Relaxed surfaces of ZnScGaO4 (C2/m)

Miller indices refer to the conventional cell with roughly a = 16.6 Å, b = 3.3 Å, c = 5.7 Å, beta = 96.0°. A slab's termination, or an adsorbate's site, needn't be the most stable one. Unless it was free, the lattice is the bulk crystal's, which may come from another functional.

A (100) slab (4 Ga, 16 O, 4 Sc and 4 Zn atoms), relaxed in r2SCAN+rVV10:
28
Lattice="3.2523 0 0 0 5.6452 0 0 0 30.2516" pbc="T T F"
O 0 0.961 7.444
O 1.626 3.94 7.56
Zn 1.626 1.946 7.853
Ga 0 4.841 7.91
O 0 4.824 9.804
O 1.626 1.94 9.883
Sc 1.626 3.829 10.817
Sc 0 1.053 10.887
O 0 2.952 11.804
O 1.626 0.047 11.917
Zn 0 2.952 13.776
Ga 1.626 0.096 13.855
O 0 1.01 14.019
O 1.626 3.918 14.234
O 1.626 0.138 16.018
O 0 3.046 16.233
Ga 1.626 3.96 16.397
Zn 0 1.104 16.476
O 1.626 4.009 18.334
O 0 1.104 18.447
Sc 1.626 0.227 19.434
Sc 0 3.003 19.364
O 1.626 2.116 20.368
O 0 4.877 20.447
Ga 0 4.86 22.342
Zn 1.626 2.11 22.399
O 1.626 0.116 22.691
O 0 3.095 22.808

A (100) slab (6 Ga, 24 O, 6 Sc and 6 Zn atoms), relaxed in r2SCAN+rVV10 with the first 16 atoms held:
42
Lattice="3.2523 0 0 0 5.6452 0 0 0 38.7847" pbc="T T F"
O 1.626 3.899 14.268
O 1.626 0.157 15.983
O 0 3.042 16.293
Ga 1.626 3.97 16.379
Zn 0 1.096 16.514
O 1.626 4.069 18.313
O 0 1.082 18.472
Sc 0 3.036 19.277
Sc 1.626 0.225 19.508
O 1.626 2.179 20.313
O 0 4.837 20.472
Zn 1.626 2.166 22.27
Ga 0 4.937 22.406
O 1.626 0.22 22.492
O 0 3.104 22.802
O 0 5.008 24.516
O 0 0.947 7.447
O 1.626 3.924 7.574
Zn 1.626 1.929 7.865
Ga 0 4.828 7.917
O 0 4.812 9.809
O 1.626 1.914 9.897
Sc 1.626 3.812 10.811
Sc 0 1.032 10.912
O 0 2.944 11.809
O 1.626 0.014 11.927
Zn 0 2.941 13.772
Ga 1.626 0.088 13.867
O 0 1.004 13.986
O 1.626 2.258 24.798
Ga 0 3.174 24.918
Zn 1.626 0.32 25.012
O 0 3.248 26.858
O 1.626 0.317 26.976
Sc 1.626 2.23 27.873
Sc 0 5.094 27.974
O 0 1.347 28.888
O 1.626 4.095 28.975
Zn 0 1.333 30.919
Ga 1.626 4.078 30.868
O 0 4.983 31.211
O 1.626 2.315 31.338
